Relaxed surfaces of HfTe5 (Cmcm)

Miller indices refer to the conventional cell with roughly a = 4.0 Å, b = 14.7 Å, c = 13.7 Å. A slab's termination, or an adsorbate's site, needn't be the most stable one. Unless it was free, the lattice is the bulk crystal's, which may come from another functional.

A (010) slab (4 Hf and 20 Te atoms), relaxed in r2SCAN+rVV10:
24
Lattice="3.9965 0 0 0 13.709 0 0 0 27.6501" pbc="T T F"
Te 0 8.906 7.484
Te 0 11.657 7.484
Te 1.998 3.427 8.896
Hf 1.998 10.282 9.153
Te 0 0.903 9.551
Te 0 5.952 9.551
Te 1.998 7.754 10.703
Te 1.998 12.809 10.703
Hf 0 3.427 11.1
Te 0 10.282 11.355
Te 1.998 2.05 12.77
Te 1.998 4.804 12.77
Te 1.998 8.905 14.88
Te 1.998 11.659 14.88
Te 0 3.427 16.295
Hf 0 10.282 16.55
Te 1.998 0.9 16.947
Te 1.998 5.955 16.947
Te 0 7.757 18.099
Te 0 12.806 18.099
Hf 1.998 3.427 18.497
Te 1.998 10.282 18.755
Te 0 2.052 20.167
Te 0 4.803 20.167

A (041) slab (6 Hf and 30 Te atoms), relaxed in r2SCAN+rVV10 with the first 18 atoms held:
36
Lattice="3.9965 0 0 1.9982 28.3901 0 0 0 29.7102" pbc="T T F"
Te 1.998 12.691 11.772
Te 1.998 18.737 12.287
Hf 3.997 14.455 13.028
Hf 1.998 21.579 13.126
Te 3.997 17.298 13.866
Te 3.997 23.343 14.382
Te 1.998 10.379 14.532
Te 1.998 2.113 14.614
Te 3.997 7.768 14.556
Te 3.997 20.682 15.096
Te 3.997 12.416 15.178
Te 1.998 15.027 15.155
Te 3.997 27.842 15.329
Te 1.998 5.498 15.844
Hf 3.997 1.216 16.585
Hf 1.998 8.34 16.682
Te 3.997 4.058 17.423
Te 3.997 10.104 17.938
Te 3.997 0.253 7.562
Te 1.998 25.969 8.243
Hf 3.997 27.688 9.539
Te 3.997 21.023 10.998
Te 1.998 23.682 11.014
Te 1.998 15.35 11.06
Te 3.996 0.05 11.492
Te 3.997 25.713 11.677
Te 1.998 22.849 18.136
Te 3.997 25.547 18.137
Te 3.997 7.445 18.65
Te 1.998 1.776 18.722
Te 1.998 27.575 18.75
Te 3.997 20.644 19.362
Hf 3.997 23.472 20.286
Te 1.998 19.287 20.9
Te 1.998 25.152 21.615
Te 1.998 22.387 22.125
